Relaxed point defects in SnNb3O6 (P63)

Each is one defect in a periodic cell, named by the atoms that it adds and removes. Nearby atoms may have rearranged, and its site needn't be the most stable one. Unless it was free, the lattice is the bulk crystal's, which may come from another functional.

One O vacancy (Nb24O47Sn8, net moment 1 μB), relaxed in r2SCAN:
79
Lattice="-10.1987 0 0 5.0993 -8.8323 0 0 0 12.4713" pbc="T T T"
Sn 0.008 -5.879 0.106
Sn -2.559 -1.447 0.142
Sn -5.092 -5.847 0.179
Sn -7.648 -1.382 0.239
O -4.269 -7.288 1.928
O 0.797 -7.31 1.899
O -6.768 -5.858 1.891
O -1.701 -5.877 1.922
O -4.294 -4.436 1.914
O 0.809 -4.418 1.905
O -6.856 -2.856 1.897
O -1.741 -2.879 1.899
O -9.3 -1.436 1.906
O -4.237 -1.434 1.898
O -1.743 -0.01 1.902
O -6.859 -0.01 1.956
Nb -3.469 -8.786 3.219
Nb 1.658 -8.789 3.169
Nb 4.218 -7.352 3.17
Nb -0.86 -7.317 3.195
Nb -3.394 -5.862 3.208
Nb 1.699 -5.851 3.162
Nb -5.988 -4.374 3.17
Nb -0.882 -4.371 3.164
Nb -3.422 -2.932 3.169
Nb 1.671 -2.933 3.178
Nb -5.932 -1.466 3.186
Nb -0.86 -1.441 3.172
O 3.354 -8.795 4.403
O -4.294 -7.324 4.421
O 0.822 -7.325 4.402
O -1.7 -5.857 4.413
O 3.374 -5.872 4.395
O -4.291 -4.374 4.416
O 0.818 -4.377 4.401
O -6.796 -2.883 4.406
O -1.71 -2.907 4.399
O -4.29 -1.457 4.405
O -9.363 -1.442 4.416
Sn 2.578 -7.368 6.405
Sn -5.061 -3.02 6.406
Sn -0.011 -2.97 6.412
Sn -2.503 -7.444 6.51
O -3.351 -8.796 8.125
O 1.738 -8.806 8.136
O -0.901 -7.38 8.125
O 4.211 -7.377 8.134
O -3.34 -5.99 8.086
O 1.734 -5.943 8.146
O -5.915 -4.394 8.133
O -0.809 -4.392 8.138
O -3.433 -2.963 8.126
O 1.664 -2.957 8.14
O -5.92 -1.524 8.147
O -0.814 -1.53 8.142
Nb -4.272 -7.383 9.403
Nb 0.841 -7.381 9.405
Nb -6.777 -5.882 9.41
Nb -1.673 -5.875 9.4
Nb -4.218 -4.458 9.389
Nb 0.882 -4.45 9.408
Nb -6.815 -2.961 9.412
Nb -1.715 -2.965 9.407
Nb -9.328 -1.469 9.412
Nb -4.229 -1.464 9.399
Nb -6.764 -0.047 9.423
Nb -1.671 -0.037 9.406
O -5.939 -7.359 10.633
O -0.839 -7.351 10.641
O -3.394 -5.92 10.611
O -5.909 -4.442 10.634
O -0.822 -4.443 10.64
O -3.393 -2.951 10.627
O -8.492 -2.946 10.633
O -5.937 -1.504 10.635
O -0.856 -1.5 10.643
O -8.475 -0.01 10.629
O -3.373 -0.023 10.637
O 1.688 -5.917 10.652
